Relaxed structures: P-43m Cu3NbSe4(110) on P63/mmc WSe2(0001)

2 cells of Cu3NbSe4(110) on 10 of WSe2(0001), with [001] along [1-100]; the film is strained by +3.7% and +1.6% in the plane and −1.8% along its normal. The learned potential PET-MAD placed the film on the substrate, for up to three pairs of terminations. DFT then relaxed up to 6 Å on each side of the interface, with the rest of the substrate held and the rest of the film rigid, and the same atoms of each slab alone.

The strained slab of P-43m Cu3NbSe4(110) alone (36 Cu, 12 Nb and 48 Se atoms), relaxed in r2SCAN+rVV10:
96
Lattice="0 5.7146 0 -16.4966 0 0 0 0 38.4" pbc="T T F"
Se -15.89 0.531 7.472
Se -7.641 0.531 7.471
Cu -14.029 1.837 7.866
Cu -5.782 1.838 7.864
Nb -16.082 2.026 9.433
Nb -7.833 2.026 9.432
Se -9.767 3.463 9.411
Se -1.52 3.463 9.411
Se -14.015 3.461 9.521
Se -5.766 3.46 9.52
Cu -16.03 4.883 9.487
Cu -7.781 4.883 9.486
Se -16.101 0.629 11.449
Se -11.946 0.624 11.355
Se -7.852 0.628 11.449
Se -3.698 0.624 11.355
Cu -14.038 1.96 11.422
Cu -9.889 2.04 11.368
Cu -5.79 1.96 11.422
Cu -1.641 2.04 11.369
Nb -11.946 2.049 13.342
Nb -3.697 2.049 13.342
Se -13.947 3.466 13.344
Se -9.946 3.458 13.343
Se -5.699 3.466 13.344
Se -1.698 3.458 13.343
Cu -11.948 4.903 13.346
Cu -3.7 4.903 13.346
Se -16.063 0.627 15.257
Se -11.942 0.626 15.335
Se -7.814 0.627 15.257
Se -3.694 0.626 15.335
Cu -14.001 1.999 15.294
Cu -9.88 1.999 15.297
Cu -5.753 1.999 15.294
Cu -1.632 1.999 15.297
Nb -16.07 2.049 17.247
Nb -7.822 2.049 17.247
Se -14.071 3.458 17.248
Se -9.823 3.466 17.249
Se -5.822 3.458 17.248
Se -1.575 3.466 17.249
Cu -16.072 4.903 17.251
Cu -7.824 4.903 17.251
Se -16.066 0.626 19.24
Se -11.939 0.627 19.162
Se -7.818 0.626 19.24
Se -3.69 0.627 19.162
Cu -14.004 1.999 19.202
Cu -9.877 1.999 19.199
Cu -5.756 1.999 19.202
Cu -1.629 1.999 19.199
Nb -11.946 2.049 21.152
Nb -3.697 2.049 21.152
Se -13.947 3.466 21.154
Se -9.946 3.458 21.153
Se -5.699 3.466 21.154
Se -1.698 3.458 21.153
Cu -11.948 4.903 21.157
Cu -3.7 4.903 21.157
Se -16.063 0.627 23.067
Se -11.942 0.626 23.145
Se -7.814 0.627 23.067
Se -3.694 0.626 23.145
Cu -14.001 1.999 23.105
Cu -9.88 1.999 23.107
Cu -5.753 1.999 23.105
Cu -1.632 1.999 23.107
Nb -16.07 2.049 25.058
Nb -7.822 2.049 25.058
Se -14.071 3.458 25.058
Se -9.823 3.466 25.059
Se -5.822 3.458 25.058
Se -1.575 3.466 25.059
Cu -16.072 4.903 25.062
Cu -7.824 4.903 25.062
Se -16.071 0.624 27.048
Se -11.977 0.641 26.966
Se -7.823 0.624 27.048
Se -3.728 0.641 26.966
Cu -14.02 2.034 27.025
Cu -9.901 1.957 26.975
Cu -5.772 2.034 27.025
Cu -1.653 1.957 26.975
Se -9.895 3.465 28.884
Se -1.646 3.465 28.884
Cu -11.913 4.889 28.916
Cu -3.665 4.889 28.916
Nb -11.962 2.037 28.977
Nb -3.714 2.037 28.977
Se -13.895 3.469 28.973
Se -5.646 3.469 28.973
Cu -9.873 1.788 30.497
Cu -1.625 1.788 30.497
Se -11.758 0.53 30.931
Se -3.51 0.53 30.931
